Relaxed structures: Cmcm CaSO4(010) on P21/c LaVO4(001)

1 cell of CaSO4(010) on 1 of LaVO4(001), with [001] along [100]; the film is strained by +4.5% and −3.8% in the plane and +0.4% along its normal. The learned potential PET-MAD placed the film on the substrate, for up to three pairs of terminations. DFT then relaxed up to 6 Å on each side of the interface, with the rest of the substrate held and the rest of the film rigid, and the same atoms of each slab alone.

The interface (12 Ca, 12 La, 96 O, 12 S and 12 V atoms), relaxed in r2SCAN+rVV10:
144
Lattice="6.707 0 0 0 7.2579 0 0 0 53.76" pbc="T T F"
O 3.799 4.621 7.302
O 3.355 1.456 7.895
O 1.444 6.176 7.973
V 2.485 4.872 8.338
O 1.301 3.582 8.525
La 5.758 4.83 8.713
O 5.638 7.222 8.753
La 1.194 1.166 9.062
V 4.459 1.186 9.097
O 5.48 2.527 9.493
O 3.42 5.187 9.756
O 3.435 0.877 10.438
O 1.069 6.583 10.717
O 5.733 4.795 11.244
O 0.88 2.116 11.297
V 6.675 6.089 11.893
La 3.283 6.136 11.986
O 3.135 3.654 12.227
O 5.528 0.034 12.308
La 5.341 2.502 12.385
V 1.964 2.448 12.57
O 2.899 1.128 13.136
O 1.052 5.652 13.112
O 0.87 2.857 13.796
O 5.294 4.401 14.016
O 5.112 1.606 14.7
O 3.265 6.13 14.676
V 4.216 4.827 15.258
La 0.826 4.766 15.419
O 3.056 3.611 15.64
O 0.661 7.24 15.562
La 2.89 1.137 15.783
V 6.207 1.198 15.943
O 0.452 2.501 16.525
O 5.312 5.235 16.501
O 5.13 0.772 17.185
O 2.847 6.486 17.405
O 2.665 2.023 18.089
O 0.817 4.757 18.066
V 1.769 6.06 18.647
La 5.086 6.121 18.808
O 0.608 0.018 19.029
O 4.921 3.647 18.951
La 0.443 2.492 19.172
V 3.76 2.431 19.333
O 4.712 1.128 19.915
O 2.865 5.652 19.891
O 2.682 2.857 20.575
O 0.4 4.401 20.795
O 0.217 1.606 21.479
O 5.077 6.13 21.455
V 6.038 4.83 22.029
La 2.675 4.791 22.209
O 2.465 0.002 22.31
O 4.886 3.614 22.431
La 4.704 1.124 22.616
V 1.308 1.206 22.706
O 2.256 2.514 23.314
O 0.448 5.234 23.253
O 0.224 0.749 23.919
O 4.533 6.368 24.152
O 4.456 1.906 24.964
O 2.51 4.743 25.12
La 0.086 6.068 25.521
V 3.522 6.094 25.517
O 6.578 3.611 25.694
O 2.344 0.061 25.853
La 2.193 2.461 25.853
V 5.5 2.384 26.244
O 6.605 1.107 26.703
O 4.629 5.82 26.721
O 4.376 2.887 27.399
O 0.894 5.517 27.898
O 1.224 3.097 28.11
S 0.986 4.37 28.822
Ca 0.731 0.661 28.864
O 2.924 0.521 29.113
O 5.297 0.387 29.178
O 6.461 4.265 29.628
O 2.092 4.591 29.77
S 4.095 0.489 29.998
Ca 4.252 4 30.065
O 4.14 1.746 30.82
O 4.028 6.607 30.95
O 0.798 1.885 31.03
O 0.759 6.739 31.053
S 0.788 0.689 31.896
Ca 0.852 4.364 31.882
O 3.035 4.121 32.229
O 5.356 4.289 32.226
O 1.959 0.668 32.795
O 6.34 0.709 32.814
Ca 4.152 0.577 33.146
S 4.19 4.22 33.145
O 4.283 3.023 33.997
O 4.091 5.425 33.999
O 0.928 3.022 34.119
O 0.739 5.424 34.125
Ca 0.833 0.597 34.942
S 0.834 4.222 34.971
O 3.021 0.494 35.348
O 5.351 0.695 35.349
O 6.375 4.122 35.875
O 1.997 4.322 35.874
S 4.185 0.596 36.252
Ca 4.186 4.224 36.28
O 4.091 1.796 37.102
O 4.283 6.652 37.1
O 0.739 1.795 37.228
O 0.928 6.651 37.222
Ca 0.833 4.226 38.045
S 0.834 0.593 38.074
O 3.021 4.123 38.45
O 5.351 4.324 38.451
O 6.375 0.493 38.977
O 1.997 0.694 38.977
Ca 4.186 0.595 39.383
S 4.185 4.224 39.355
O 4.283 3.023 40.203
O 4.091 5.425 40.205
O 0.928 3.022 40.325
O 0.739 5.424 40.331
Ca 0.833 0.595 41.19
S 0.834 4.221 41.167
O 3.022 0.603 41.568
O 5.351 0.593 41.566
O 6.375 4.142 42.079
O 2 4.297 42.079
S 4.188 0.597 42.478
Ca 4.187 4.225 42.556
O 4.19 1.796 43.336
O 4.187 6.655 43.335
O 0.853 1.799 43.524
O 0.817 6.655 43.511
Ca 0.833 4.229 44.128
S 0.835 0.594 44.402
O 3.001 4.229 44.713
O 5.373 4.226 44.713
O 2.019 0.568 45.269
O 6.359 0.607 45.271
Ca 4.19 0.603 45.573
S 4.188 4.23 45.64
O 4.186 2.997 46.426
O 4.19 5.464 46.423

The strained slab of Cmcm CaSO4(010) alone (12 Ca, 48 O and 12 S atoms), relaxed in r2SCAN+rVV10:
72
Lattice="6.707 0 0 0 7.2579 0 0 0 32" pbc="T T F"
O 0.822 2.999 6.758
O 0.818 5.469 6.757
S 0.82 4.234 7.541
Ca 0.821 0.605 7.605
O 2.992 0.63 7.906
O 5.357 0.592 7.907
O 2.004 4.238 8.469
O 6.343 4.232 8.469
S 4.174 0.609 8.774
Ca 4.173 4.236 9.035
O 4.192 1.809 9.661
O 4.156 6.665 9.657
O 0.822 1.806 9.833
O 0.82 6.665 9.833
Ca 0.82 4.236 10.615
S 0.821 0.607 10.693
O 3.008 4.161 11.082
O 5.339 4.318 11.083
O 1.984 0.603 11.606
O 6.364 0.61 11.605
Ca 4.174 0.609 11.974
S 4.173 4.239 11.995
O 4.269 3.037 12.834
O 4.077 5.439 12.837
O 0.914 3.037 12.957
O 0.725 5.439 12.963
Ca 0.819 0.611 13.779
S 0.82 4.236 13.808
O 3.007 0.508 14.185
O 5.337 0.709 14.186
O 6.361 4.136 14.712
O 1.983 4.337 14.712
S 4.17 0.61 15.089
Ca 4.172 4.239 15.118
O 4.077 1.81 15.939
O 4.269 6.666 15.937
O 0.725 1.809 16.065
O 0.914 6.665 16.059
S 0.82 0.607 16.911
Ca 0.819 4.24 16.882
O 3.007 4.137 17.288
O 5.337 4.338 17.289
O 6.361 0.507 17.815
O 1.983 0.708 17.814
Ca 4.172 0.61 18.22
S 4.17 4.239 18.192
O 4.269 3.037 19.04
O 4.077 5.439 19.042
O 0.914 3.037 19.162
O 0.725 5.439 19.168
Ca 0.819 0.609 20.027
S 0.82 4.236 20.004
O 3.008 0.617 20.405
O 5.337 0.607 20.403
O 6.36 4.157 20.916
O 1.986 4.311 20.916
S 4.173 0.612 21.315
Ca 4.173 4.239 21.394
O 4.175 1.811 22.173
O 4.173 6.67 22.172
O 0.803 6.669 22.349
O 0.839 1.813 22.361
Ca 0.819 4.244 22.966
S 0.821 0.608 23.24
O 2.987 4.244 23.551
O 5.359 4.241 23.55
O 2.005 0.583 24.106
O 6.345 0.621 24.108
Ca 4.175 0.617 24.41
S 4.173 4.244 24.477
O 4.172 3.011 25.264
O 4.176 5.479 25.26
